Relaxed structures: Fm-3m Ag(100) on P42/mnm CoF2(110)

5 cells of Ag(100) on 2 of CoF2(110), with [031] along [001]; the film is strained by +1.5% and −1.5% in the plane and +0.1% along its normal. The learned potential PET-MAD placed the film on the substrate, for up to three pairs of terminations. DFT then relaxed up to 6 Å on each side of the interface, with the rest of the substrate held and the rest of the film rigid, and the same atoms of each slab alone.

The interface (Ag30Co24F48), relaxed in r2SCAN+rVV10:
102
Lattice="6.3578 0 0 0 6.5501 0 0 0 44.8" pbc="T T F"
F 0.004 6.546 6.878
F 3.183 6.546 6.878
Co 1.594 0.004 7.998
Co 4.773 0.004 7.998
F 1.594 2.069 8.024
F 4.772 2.069 8.024
F 1.592 4.491 8.044
F 4.771 4.491 8.044
Co 0.004 3.278 8.241
Co 3.183 3.278 8.241
F 0.001 0.012 9.435
F 3.18 0.012 9.435
F 0.001 3.269 10.198
F 3.18 3.269 10.198
Co 3.177 0 11.422
Co 6.356 0 11.422
F 1.588 1.29 11.472
F 4.767 1.29 11.472
Co 1.59 3.274 11.505
Co 4.769 3.274 11.505
F 1.589 5.258 11.466
F 4.768 5.258 11.466
F 0 3.275 12.76
F 3.179 3.275 12.76
F 0 0 13.461
F 3.179 0 13.461
Co 1.589 0 14.748
Co 4.768 0 14.748
F 1.589 1.988 14.748
F 4.768 1.988 14.748
Co 0 3.275 14.748
Co 3.179 3.275 14.748
F 1.589 4.562 14.748
F 4.768 4.562 14.748
F 0 0 16.035
F 3.179 0 16.035
F 0 3.275 16.736
F 3.179 3.275 16.736
Co 0 0 18.023
Co 3.179 0 18.023
F 1.589 1.287 18.023
F 4.768 1.287 18.023
Co 1.589 3.275 18.023
Co 4.768 3.275 18.023
F 1.589 5.263 18.023
F 4.768 5.263 18.023
F 0 3.275 19.31
F 3.179 3.275 19.31
F 0 0 20.011
F 3.179 0 20.011
Co 1.59 0.001 21.333
Co 4.768 0.001 21.336
F 1.591 1.988 21.314
F 4.767 1.988 21.317
Co 0 3.274 21.294
Co 3.179 3.278 21.294
F 1.588 4.563 21.313
F 4.77 4.564 21.316
F 0.002 0.013 22.65
F 3.176 6.537 22.65
F 0.002 3.28 23.283
F 3.175 3.276 23.283
Co 1.587 3.277 24.572
Co 4.769 3.277 24.566
Co 3.181 0.005 24.713
Co 6.353 0 24.706
F 1.59 1.261 24.7
F 4.764 1.266 24.667
F 1.584 5.292 24.7
F 4.772 5.289 24.674
F 3.177 3.271 25.812
F 6.357 3.283 25.819
Ag 3.442 6.014 27.649
Ag 5.959 0.707 27.652
Ag 2.14 1.98 27.742
Ag 0.902 4.751 27.724
Ag 4.707 3.373 27.825
Ag 1.522 0.089 29.741
Ag 4.077 1.394 29.749
Ag 0.264 2.708 29.737
Ag 2.778 4.023 29.736
Ag 5.328 5.338 29.75
Ag 5.972 0.744 31.793
Ag 2.155 2.049 31.795
Ag 4.701 3.366 31.796
Ag 0.89 4.681 31.795
Ag 3.429 5.986 31.791
Ag 1.522 0.091 33.827
Ag 4.065 1.401 33.827
Ag 0.251 2.711 33.827
Ag 2.794 4.021 33.827
Ag 5.337 5.331 33.827
Ag 5.968 0.743 35.876
Ag 2.154 2.053 35.876
Ag 4.697 3.363 35.876
Ag 0.882 4.673 35.876
Ag 3.425 5.983 35.876
Ag 1.516 0.089 37.885
Ag 4.06 1.399 37.885
Ag 0.245 2.709 37.885
Ag 2.788 4.019 37.885
Ag 5.331 5.329 37.885

The strained slab of Fm-3m Ag(100) alone (Ag30), relaxed in r2SCAN+rVV10:
30
Lattice="6.3578 0 0 0 6.5501 0 0 0 24" pbc="T T F"
Ag 5.97 0.745 6.922
Ag 2.155 2.055 6.922
Ag 4.698 3.365 6.922
Ag 0.883 4.676 6.922
Ag 3.426 5.985 6.922
Ag 1.52 0.089 8.931
Ag 4.064 1.399 8.931
Ag 0.249 2.71 8.931
Ag 2.792 4.02 8.931
Ag 5.335 5.33 8.931
Ag 5.973 0.744 10.98
Ag 2.158 2.054 10.98
Ag 4.701 3.364 10.98
Ag 0.887 4.674 10.98
Ag 3.43 5.984 10.98
Ag 1.524 0.09 13.02
Ag 4.067 1.4 13.02
Ag 0.252 2.71 13.02
Ag 2.796 4.02 13.02
Ag 5.339 5.33 13.02
Ag 5.97 0.742 15.069
Ag 2.155 2.052 15.069
Ag 4.699 3.362 15.069
Ag 0.884 4.672 15.069
Ag 3.427 5.982 15.069
Ag 1.518 0.088 17.078
Ag 4.061 1.398 17.078
Ag 0.247 2.708 17.078
Ag 2.79 4.018 17.078
Ag 5.333 5.328 17.078
